Relaxed structures from a DFT study of a vacancy of Se in free-standing monolayer 1T-PtSe2

They can include metastable forms and reference structures, such as a clean host or a free molecule. Learned potentials proposed many of the starting structures, and made any amorphous part.

A slab (Pt64Se127), relaxed in r2SCAN+rVV10:
191
Lattice="29.4756 0 0 -14.7378 25.5266 0 0 0 19" pbc="T T F"
Se 1.83 1.071 8.118
Se 27.645 1.07 8.117
Se 0 4.241 8.117
Se 5.524 1.069 8.173
Se 9.209 1.068 8.21
Se 12.894 1.066 8.222
Se 16.581 1.065 8.222
Se 20.267 1.067 8.212
Se 23.951 1.068 8.175
Se 3.678 4.25 8.18
Se 7.355 4.252 8.219
Se 11.046 4.253 8.229
Se 14.738 4.253 8.231
Se 18.43 4.253 8.23
Se 22.12 4.252 8.219
Se 25.798 4.25 8.18
Se -1.845 7.441 8.174
Se 1.845 7.44 8.174
Se 5.518 7.435 8.219
Se 9.201 7.439 8.233
Se 12.892 7.443 8.235
Se 16.584 7.443 8.235
Se 20.275 7.439 8.233
Se 23.958 7.434 8.219
Se -3.686 10.632 8.211
Se 0 10.633 8.199
Se 3.687 10.632 8.211
Se 7.364 10.63 8.23
Se 11.05 10.634 8.235
Se 14.738 10.636 8.236
Se 18.426 10.634 8.235
Se 22.112 10.63 8.229
Se -5.528 13.825 8.222
Se -1.843 13.824 8.214
Se 1.843 13.824 8.214
Se 5.528 13.825 8.222
Se 9.21 13.827 8.232
Se 12.895 13.832 8.235
Se 16.58 13.831 8.235
Se 20.265 13.827 8.231
Se -7.371 17.018 8.222
Se -3.686 17.017 8.217
Se 0 17.016 8.215
Se 3.686 17.017 8.218
Se 7.371 17.018 8.223
Se 11.056 17.025 8.23
Se 14.738 17.03 8.234
Se 18.419 17.025 8.229
Se -9.216 20.209 8.21
Se -5.53 20.209 8.213
Se -1.843 20.209 8.215
Se 1.843 20.209 8.215
Se 5.53 20.209 8.214
Se 9.216 20.209 8.212
Se 12.9 20.222 8.219
Se 16.575 20.222 8.219
Se -11.059 23.399 8.173
Se -7.372 23.401 8.198
Se -3.686 23.402 8.213
Se 0 23.401 8.217
Se 3.686 23.401 8.214
Se 7.372 23.401 8.2
Se 11.058 23.399 8.175
Se 14.737 23.408 8.18
Pt 0 0.072 9.423
Pt -1.78 3.155 9.422
Pt 1.78 3.155 9.422
Pt 3.665 0.011 9.472
Pt 7.355 0.004 9.519
Pt 11.047 0.001 9.54
Pt 14.738 0.001 9.545
Pt 18.428 0.001 9.541
Pt 22.12 0.004 9.521
Pt 25.81 0.011 9.473
Pt 5.484 3.185 9.517
Pt 9.196 3.188 9.546
Pt 20.28 3.188 9.547
Pt 23.991 3.185 9.518
Pt -3.658 6.348 9.517
Pt 3.658 6.348 9.517
Pt 0 6.36 9.473
Pt -5.516 9.56 9.546
Pt -1.839 9.559 9.52
Pt 1.839 9.558 9.52
Pt 5.516 9.56 9.546
Pt -3.682 12.757 9.54
Pt 0 12.755 9.534
Pt 3.682 12.757 9.54
Pt -5.527 15.954 9.545
Pt -1.842 15.952 9.54
Pt 1.842 15.951 9.54
Pt 5.527 15.954 9.546
Pt -7.373 19.15 9.54
Pt -3.687 19.146 9.539
Pt 0 19.145 9.539
Pt 3.687 19.146 9.54
Pt 7.373 19.15 9.541
Pt -11.059 19.16 9.546
Pt 11.059 19.16 9.547
Pt -9.222 22.346 9.519
Pt -5.534 22.34 9.532
Pt -1.845 22.337 9.539
Pt 1.844 22.337 9.54
Pt 5.533 22.339 9.535
Pt 9.221 22.346 9.521
Pt -12.912 22.376 9.517
Pt 12.911 22.376 9.518
Pt 12.891 3.19 9.552
Pt 16.585 3.19 9.552
Pt 7.353 6.372 9.552
Pt 11.046 6.378 9.557
Pt 14.738 6.38 9.558
Pt 18.43 6.378 9.557
Pt 22.123 6.372 9.552
Pt 9.204 9.568 9.557
Pt 12.893 9.571 9.559
Pt 16.582 9.571 9.559
Pt 20.271 9.567 9.557
Pt -7.366 12.76 9.552
Pt 7.366 12.76 9.552
Pt 11.052 12.764 9.558
Pt 14.738 12.766 9.559
Pt 18.424 12.764 9.558
Pt -9.213 15.959 9.552
Pt 9.213 15.959 9.552
Pt 12.896 15.963 9.558
Pt 16.579 15.963 9.557
Pt 14.738 19.165 9.553
Se 3.595 2.12 10.806
Se 7.331 2.127 10.848
Se 22.145 2.127 10.849
Se 25.881 2.119 10.807
Se -1.79 5.244 10.806
Se 1.79 5.244 10.807
Se -3.665 8.476 10.849
Se 0 8.475 10.831
Se 3.665 8.476 10.849
Se -11.072 21.306 10.848
Se 11.072 21.306 10.85
Se -12.934 24.545 10.807
Se -9.24 24.48 10.83
Se 9.24 24.48 10.832
Se 12.934 24.545 10.807
Se 11.041 2.125 10.87
Se 14.738 2.126 10.874
Se 18.434 2.126 10.87
Se 5.495 5.3 10.862
Se 9.197 5.312 10.877
Se 12.892 5.316 10.88
Se 16.584 5.316 10.88
Se 20.279 5.312 10.877
Se 23.981 5.3 10.862
Se 7.357 8.5 10.877
Se 11.048 8.506 10.882
Se 14.738 8.508 10.883
Se 18.427 8.506 10.882
Se 22.119 8.499 10.877
Se -5.519 11.69 10.87
Se -1.839 11.683 10.857
Se 1.838 11.682 10.856
Se 5.519 11.69 10.87
Se 9.207 11.697 10.88
Se 12.895 11.7 10.883
Se 16.581 11.7 10.883
Se 20.268 11.697 10.88
Se -7.368 14.891 10.873
Se -3.683 14.886 10.867
Se 0 14.883 10.862
Se 3.682 14.886 10.867
Se 7.368 14.891 10.874
Se 11.054 14.895 10.88
Se 14.738 14.896 10.883
Se 18.422 14.895 10.88
Se -9.216 18.093 10.869
Se -5.53 18.085 10.866
Se -1.843 18.081 10.864
Se 1.843 18.081 10.864
Se 5.529 18.085 10.867
Se 9.216 18.092 10.871
Se 12.898 18.097 10.878
Se 16.578 18.097 10.877
Se -7.382 21.284 10.855
Se -3.692 21.276 10.861
Se 0 21.273 10.864
Se 3.691 21.276 10.863
Se 7.382 21.284 10.858
Se 14.738 21.31 10.862
Se -5.544 24.468 10.855
Se -1.847 24.464 10.866
Se 1.847 24.463 10.867
Se 5.543 24.468 10.857

A slab (Pt25Se49, charge -1, net moment 1 μB), relaxed in rev-vdW-DF2:
74
Lattice="18.5935 0 0 -9.2967 16.1024 0 0 0 19" pbc="T T F"
Se 3.813 4.362 8.117
Se 9.285 13.842 8.12
Se 1.813 1.098 8.161
Se 5.566 1.087 8.178
Se 9.294 1.088 8.204
Se 13.014 1.082 8.188
Se 16.743 1.085 8.159
Se -0.007 4.28 8.156
Se 7.457 4.298 8.22
Se 11.154 4.295 8.228
Se 14.86 4.302 8.183
Se -1.868 7.511 8.186
Se 1.864 7.515 8.178
Se 5.594 7.516 8.21
Se 9.305 7.509 8.239
Se 13.013 7.515 8.229
Se -3.733 10.729 8.203
Se -0.006 10.736 8.185
Se 3.73 10.729 8.2
Se 7.444 10.72 8.211
Se 11.162 10.715 8.221
Se -5.597 13.958 8.179
Se -1.87 13.961 8.184
Se 1.856 13.96 8.185
Se 5.579 13.952 8.18
Pt -0.025 0.047 9.449
Pt 1.807 3.219 9.443
Pt 3.688 0.017 9.48
Pt 7.422 0.007 9.509
Pt 11.157 0.003 9.516
Pt 14.885 0.003 9.49
Pt -1.818 3.197 9.452
Pt 5.55 3.227 9.51
Pt 13.048 3.215 9.53
Pt -3.698 6.414 9.53
Pt 0.002 6.431 9.486
Pt 3.712 6.433 9.51
Pt -1.862 9.658 9.515
Pt 1.856 9.659 9.51
Pt 5.576 9.662 9.543
Pt -3.733 12.891 9.509
Pt -0.007 12.886 9.508
Pt 3.719 12.885 9.511
Pt 7.44 12.892 9.512
Pt 11.136 12.903 9.512
Pt 9.3 3.216 9.555
Pt 7.437 6.438 9.552
Pt 11.166 6.435 9.563
Pt -5.573 9.66 9.556
Pt 9.299 9.663 9.553
Se 7.41 2.142 10.849
Se 14.948 2.134 10.826
Se 3.641 2.163 10.791
Se -1.81 5.31 10.824
Se 1.836 5.322 10.798
Se 0.001 8.581 10.83
Se -5.587 11.834 10.85
Se -1.867 11.813 10.833
Se 1.854 11.811 10.832
Se -3.743 15.042 10.822
Se -0.009 15.032 10.833
Se 3.724 15.031 10.832
Se -7.489 15.088 10.794
Se 7.464 15.071 10.802
Se 11.182 2.136 10.86
Se 5.558 5.361 10.851
Se 9.298 5.362 10.883
Se 13.041 5.352 10.871
Se -3.696 8.57 10.86
Se 3.694 8.575 10.852
Se 7.43 8.591 10.873
Se 11.161 8.588 10.883
Se 5.576 11.836 10.854
Se 9.291 11.828 10.852

A slab (Pt64Se127, charge -1, net moment 1 μB), relaxed in r2SCAN+rVV10:
191
Lattice="29.4756 0 0 -14.7378 25.5266 0 0 0 19" pbc="T T F"
Se 1.798 1.089 8.133
Se 23.942 1.071 8.149
Se 27.646 1.071 8.117
Se 0 4.24 8.117
Se 3.792 4.323 8.071
Se 25.755 4.275 8.134
Se -1.852 7.447 8.15
Se 1.852 7.453 8.139
Se 14.732 23.272 8.07
Se 11.051 23.387 8.138
Se 5.52 1.076 8.151
Se 9.213 1.078 8.196
Se 12.895 1.077 8.218
Se 16.577 1.077 8.218
Se 20.257 1.076 8.195
Se 7.383 4.264 8.195
Se 11.06 4.264 8.238
Se 18.422 4.264 8.243
Se 22.104 4.261 8.208
Se 23.942 7.444 8.208
Se 5.549 7.461 8.185
Se 9.225 7.451 8.239
Se -3.699 10.636 8.195
Se -0.003 10.639 8.166
Se 3.699 10.64 8.184
Se 7.385 10.639 8.227
Se 22.098 10.632 8.243
Se -5.54 13.823 8.218
Se -1.851 13.826 8.186
Se 1.845 13.827 8.181
Se 5.538 13.824 8.207
Se 9.223 13.82 8.24
Se -7.381 17.011 8.218
Se -3.695 17.016 8.193
Se -0.004 17.018 8.18
Se 3.688 17.015 8.186
Se 7.377 17.009 8.207
Se 11.059 17.002 8.227
Se 14.74 17.002 8.238
Se 18.417 17.007 8.238
Se -9.223 20.2 8.196
Se -5.537 20.208 8.188
Se -1.849 20.212 8.182
Se 1.84 20.212 8.18
Se 5.528 20.206 8.181
Se 9.215 20.193 8.184
Se 12.893 20.181 8.184
Se 16.579 20.191 8.194
Se -11.067 23.399 8.15
Se -7.377 23.404 8.171
Se -3.69 23.408 8.188
Se -0.004 23.41 8.193
Se 3.681 23.407 8.186
Se 7.365 23.4 8.166
Se 14.74 4.265 8.253
Se 12.903 7.45 8.271
Se 16.582 7.449 8.276
Se 20.263 7.446 8.254
Se 11.065 10.635 8.265
Se 14.743 10.633 8.283
Se 18.42 10.632 8.276
Se 12.903 13.817 8.264
Se 16.58 13.818 8.27
Se 20.257 13.82 8.253
Pt 3.654 0.017 9.449
Pt 25.803 0 9.443
Pt 29.451 0.036 9.408
Pt -1.804 3.169 9.402
Pt 1.799 3.194 9.409
Pt 0.006 6.371 9.444
Pt 7.35 0.008 9.493
Pt 11.044 0.003 9.525
Pt 14.735 0.001 9.535
Pt 18.425 0.001 9.524
Pt 22.116 0.001 9.492
Pt 5.499 3.198 9.479
Pt 9.202 3.191 9.539
Pt 20.276 3.187 9.543
Pt 23.982 3.185 9.493
Pt -3.663 6.356 9.494
Pt 3.682 6.375 9.468
Pt 7.363 6.381 9.533
Pt -5.518 9.564 9.543
Pt -1.839 9.564 9.493
Pt 1.842 9.567 9.485
Pt 5.525 9.572 9.528
Pt -3.683 12.76 9.524
Pt -0.001 12.76 9.501
Pt 3.683 12.763 9.516
Pt -5.529 15.955 9.535
Pt -1.845 15.954 9.51
Pt 1.84 15.954 9.506
Pt 5.525 15.955 9.525
Pt -3.69 19.149 9.512
Pt -0.004 19.147 9.504
Pt 3.683 19.147 9.506
Pt 7.369 19.147 9.515
Pt 11.053 19.146 9.528
Pt -11.059 19.153 9.539
Pt -7.376 19.151 9.525
Pt 14.736 19.15 9.532
Pt -9.228 22.348 9.493
Pt -5.539 22.343 9.505
Pt -1.848 22.339 9.511
Pt 1.841 22.338 9.51
Pt 5.529 22.338 9.501
Pt 9.215 22.338 9.484
Pt 12.9 22.341 9.468
Pt 16.56 22.356 9.478
Pt 12.892 3.19 9.564
Pt 16.584 3.189 9.565
Pt 11.051 6.38 9.577
Pt 14.74 6.379 9.595
Pt 18.43 6.378 9.586
Pt 22.122 6.373 9.553
Pt 9.21 9.572 9.571
Pt 12.897 9.571 9.602
Pt 16.584 9.57 9.608
Pt 20.272 9.567 9.586
Pt -7.366 12.76 9.565
Pt 7.367 12.763 9.552
Pt 11.053 12.763 9.585
Pt 14.74 12.763 9.601
Pt 18.425 12.762 9.595
Pt -9.213 15.957 9.564
Pt 9.21 15.955 9.552
Pt 12.896 15.955 9.571
Pt 16.58 15.957 9.577
Se 3.611 2.145 10.757
Se 7.329 2.124 10.83
Se 22.144 2.116 10.832
Se 25.864 2.113 10.773
Se -1.794 5.262 10.774
Se 1.826 5.278 10.752
Se 5.499 5.312 10.82
Se 23.986 5.297 10.843
Se -3.657 8.482 10.832
Se 0.006 8.493 10.799
Se 3.665 8.493 10.821
Se -1.833 11.689 10.83
Se 1.836 11.691 10.825
Se -3.677 14.891 10.848
Se -0.001 14.888 10.83
Se 3.675 14.892 10.841
Se -5.525 18.091 10.849
Se -1.843 18.084 10.832
Se 1.838 18.084 10.83
Se 5.52 18.089 10.841
Se -11.071 21.307 10.829
Se -7.383 21.289 10.831
Se -3.693 21.277 10.833
Se -0.003 21.271 10.832
Se 3.686 21.274 10.83
Se 7.373 21.281 10.824
Se 11.057 21.297 10.82
Se 14.729 21.299 10.819
Se -12.948 24.518 10.756
Se -9.241 24.48 10.8
Se -5.549 24.467 10.831
Se -1.85 24.457 10.849
Se 1.845 24.456 10.848
Se 5.54 24.46 10.83
Se 9.227 24.466 10.798
Se 12.922 24.497 10.752
Se 11.042 2.115 10.872
Se 14.738 2.115 10.881
Se 18.435 2.114 10.87
Se 9.192 5.31 10.876
Se 12.889 5.308 10.906
Se 16.588 5.306 10.909
Se 20.287 5.303 10.887
Se 7.351 8.504 10.87
Se 11.043 8.505 10.911
Se 14.739 8.503 10.93
Se 18.436 8.501 10.922
Se 22.131 8.497 10.887
Se -5.509 11.695 10.87
Se 5.511 11.703 10.861
Se 9.198 11.702 10.897
Se 12.89 11.703 10.924
Se 16.585 11.702 10.93
Se 20.279 11.699 10.909
Se -7.358 14.896 10.881
Se 7.357 14.898 10.87
Se 11.045 14.901 10.896
Se 14.736 14.902 10.911
Se 18.428 14.901 10.906
Se -9.206 18.097 10.872
Se 9.2 18.093 10.861
Se 12.891 18.099 10.869
Se 16.577 18.102 10.875

A slab (Pt25Se49, charge -2, net moment 2 μB), relaxed in rev-vdW-DF2:
74
Lattice="18.5935 0 0 -9.2967 16.1024 0 0 0 19" pbc="T T F"
Se 3.866 4.38 8.106
Se 14.732 4.377 8.112
Se 9.296 13.788 8.109
Se 1.825 1.093 8.2
Se 5.576 1.085 8.198
Se 9.297 1.092 8.219
Se 13.019 1.084 8.203
Se 16.766 1.094 8.205
Se -0.001 4.259 8.202
Se 7.454 4.303 8.23
Se 11.142 4.302 8.232
Se -1.868 7.508 8.202
Se 1.869 7.508 8.2
Se 5.595 7.524 8.231
Se 13 7.522 8.232
Se -3.736 10.725 8.219
Se 0 10.731 8.195
Se 3.736 10.727 8.22
Se 7.438 10.717 8.233
Se 11.155 10.716 8.232
Se -5.59 13.951 8.199
Se -1.864 13.958 8.193
Se 1.863 13.958 8.195
Se 5.589 13.953 8.204
Se 9.298 7.514 8.25
Pt 0 0.041 9.486
Pt 3.701 0.01 9.504
Pt 7.43 0.003 9.524
Pt 11.162 0.003 9.527
Pt 14.892 0.01 9.511
Pt -1.827 3.204 9.486
Pt 1.827 3.204 9.479
Pt 5.565 3.223 9.53
Pt 13.03 3.222 9.534
Pt 0.001 6.424 9.508
Pt 3.716 6.428 9.531
Pt 14.88 6.428 9.534
Pt -1.859 9.656 9.526
Pt 1.859 9.656 9.526
Pt -3.725 12.886 9.525
Pt -0.001 12.883 9.518
Pt 3.724 12.886 9.528
Pt 7.447 12.893 9.535
Pt 11.147 12.893 9.533
Pt 9.297 3.217 9.569
Pt 7.435 6.439 9.567
Pt 11.159 6.438 9.568
Pt -5.576 9.662 9.57
Pt 5.576 9.664 9.571
Pt 9.297 9.664 9.569
Se 3.66 2.157 10.81
Se 14.933 2.157 10.819
Se -1.837 5.316 10.817
Se 1.84 5.314 10.813
Se 0 8.583 10.846
Se -1.858 11.811 10.845
Se 1.856 11.811 10.846
Se -3.726 15.033 10.844
Se -0.001 15.027 10.845
Se 3.724 15.032 10.848
Se -7.474 15.075 10.813
Se 7.476 15.074 10.818
Se 7.409 2.128 10.879
Se 11.184 2.128 10.881
Se 5.562 5.357 10.869
Se 9.297 5.359 10.894
Se 13.033 5.358 10.871
Se -3.688 8.574 10.881
Se 3.688 8.573 10.88
Se 7.431 8.591 10.894
Se 11.163 8.59 10.894
Se -5.576 11.842 10.88
Se 5.576 11.843 10.882
Se 9.298 11.827 10.871

A slab (Pt64Se127, charge -2, net moment 2 μB), relaxed in r2SCAN+rVV10:
191
Lattice="29.4756 0 0 -14.7378 25.5266 0 0 0 19" pbc="T T F"
Se 3.847 4.348 8.065
Se 25.629 4.348 8.064
Se 14.738 23.212 8.064
Se 1.81 1.083 8.17
Se 5.531 1.074 8.17
Se 9.22 1.079 8.21
Se 12.898 1.078 8.227
Se 16.577 1.078 8.226
Se 20.256 1.079 8.207
Se 23.945 1.074 8.168
Se 27.666 1.083 8.169
Se 0 4.217 8.169
Se 7.393 4.268 8.211
Se 11.062 4.266 8.249
Se 18.413 4.266 8.248
Se 22.083 4.268 8.209
Se -1.853 7.444 8.168
Se 1.854 7.444 8.169
Se 5.55 7.459 8.211
Se 23.926 7.459 8.209
Se -3.702 10.636 8.208
Se 0 10.634 8.182
Se 3.702 10.636 8.209
Se 7.384 10.638 8.249
Se 22.092 10.638 8.248
Se -5.54 13.822 8.226
Se -1.848 13.823 8.194
Se 1.848 13.823 8.194
Se 5.54 13.822 8.226
Se -7.38 17.009 8.227
Se -3.693 17.013 8.198
Se 0 17.015 8.184
Se 3.693 17.013 8.198
Se 7.38 17.009 8.226
Se 11.059 17.004 8.248
Se 18.417 17.004 8.249
Se -9.22 20.193 8.209
Se -5.534 20.206 8.194
Se -1.845 20.21 8.184
Se 1.844 20.21 8.184
Se 5.534 20.205 8.193
Se 9.22 20.193 8.208
Se 12.895 20.181 8.21
Se 16.581 20.181 8.21
Se -11.06 23.391 8.17
Se -7.371 23.401 8.183
Se -3.685 23.407 8.194
Se 0 23.409 8.198
Se 3.685 23.407 8.193
Se 7.371 23.4 8.181
Se 11.06 23.391 8.168
Se 14.738 4.266 8.259
Se 9.224 7.453 8.256
Se 12.9 7.452 8.279
Se 16.575 7.452 8.278
Se 20.251 7.453 8.255
Se 11.062 10.637 8.278
Se 14.738 10.636 8.288
Se 18.414 10.637 8.278
Se 9.221 13.821 8.259
Se 12.899 13.819 8.278
Se 16.577 13.819 8.278
Se 20.254 13.821 8.259
Se 14.738 17.003 8.255
Pt 0 0.032 9.444
Pt -1.814 3.175 9.444
Pt 1.814 3.175 9.444
Pt 3.667 0.01 9.471
Pt 7.359 0.004 9.508
Pt 11.05 0 9.535
Pt 14.738 0 9.542
Pt 18.426 0 9.534
Pt 22.116 0.004 9.505
Pt 25.808 0.01 9.469
Pt 5.514 3.195 9.498
Pt 23.962 3.195 9.496
Pt 0 6.362 9.47
Pt 3.681 6.369 9.498
Pt 25.794 6.369 9.496
Pt -1.841 9.562 9.506
Pt 1.841 9.562 9.507
Pt -3.683 12.761 9.534
Pt 0 12.757 9.513
Pt 3.683 12.761 9.535
Pt -5.526 15.954 9.542
Pt -1.842 15.953 9.516
Pt 1.842 15.953 9.516
Pt 5.526 15.955 9.542
Pt -7.37 19.148 9.535
Pt -3.686 19.146 9.516
Pt 0 19.145 9.508
Pt 3.686 19.146 9.515
Pt 7.37 19.148 9.533
Pt -9.219 22.342 9.507
Pt -5.532 22.339 9.514
Pt -1.844 22.336 9.516
Pt 1.844 22.336 9.515
Pt 5.532 22.339 9.512
Pt 9.219 22.342 9.505
Pt 12.905 22.345 9.496
Pt 16.57 22.345 9.497
Pt 9.21 3.19 9.555
Pt 12.893 3.189 9.573
Pt 16.582 3.189 9.573
Pt 20.266 3.19 9.553
Pt 7.365 6.379 9.554
Pt 11.052 6.381 9.59
Pt 14.738 6.38 9.601
Pt 18.424 6.381 9.589
Pt 22.111 6.379 9.552
Pt -5.525 9.572 9.553
Pt 5.525 9.572 9.554
Pt 9.209 9.572 9.59
Pt 12.895 9.572 9.611
Pt 16.581 9.572 9.611
Pt 20.266 9.572 9.589
Pt -7.366 12.762 9.573
Pt 7.366 12.762 9.573
Pt 11.052 12.764 9.601
Pt 14.738 12.764 9.611
Pt 18.424 12.764 9.601
Pt -9.211 15.957 9.573
Pt 9.211 15.957 9.573
Pt 12.895 15.956 9.589
Pt 16.58 15.956 9.589
Pt -11.053 19.147 9.555
Pt 11.053 19.147 9.553
Pt 14.738 19.15 9.553
Se 3.633 2.139 10.773
Se 7.343 2.116 10.849
Se 22.133 2.116 10.847
Se 25.843 2.139 10.772
Se -1.827 5.268 10.772
Se 1.827 5.268 10.773
Se 5.505 5.306 10.841
Se 23.97 5.306 10.839
Se -3.662 8.492 10.847
Se 0 8.496 10.818
Se 3.662 8.492 10.849
Se -1.834 11.692 10.842
Se 1.834 11.692 10.842
Se 0 14.889 10.838
Se -1.838 18.084 10.837
Se 1.839 18.084 10.837
Se -11.057 21.3 10.849
Se -7.372 21.283 10.843
Se -3.685 21.273 10.839
Se 0 21.268 10.837
Se 3.686 21.273 10.838
Se 7.372 21.283 10.841
Se 11.057 21.301 10.847
Se 14.737 21.297 10.839
Se -12.932 24.502 10.773
Se -9.223 24.47 10.819
Se -5.537 24.46 10.843
Se 5.538 24.46 10.841
Se 9.222 24.47 10.817
Se 12.931 24.502 10.772
Se 11.053 2.108 10.888
Se 14.738 2.112 10.89
Se 18.423 2.107 10.887
Se 9.198 5.307 10.892
Se 12.892 5.306 10.916
Se 16.585 5.306 10.915
Se 20.278 5.307 10.89
Se 7.353 8.503 10.891
Se 11.045 8.504 10.925
Se 14.738 8.504 10.936
Se 18.431 8.504 10.924
Se 22.123 8.503 10.89
Se -5.509 11.709 10.887
Se 5.509 11.71 10.888
Se 9.198 11.703 10.916
Se 12.891 11.703 10.936
Se 16.585 11.702 10.936
Se 20.277 11.702 10.915
Se -7.355 14.898 10.89
Se -3.673 14.894 10.856
Se 3.673 14.894 10.856
Se 7.355 14.899 10.89
Se 11.045 14.901 10.915
Se 14.738 14.9 10.924
Se 18.431 14.9 10.915
Se -9.194 18.091 10.888
Se -5.518 18.089 10.857
Se 5.518 18.09 10.855
Se 9.194 18.092 10.887
Se 12.892 18.099 10.89
Se 16.583 18.098 10.891
Se -1.844 24.452 10.856
Se 1.845 24.452 10.856
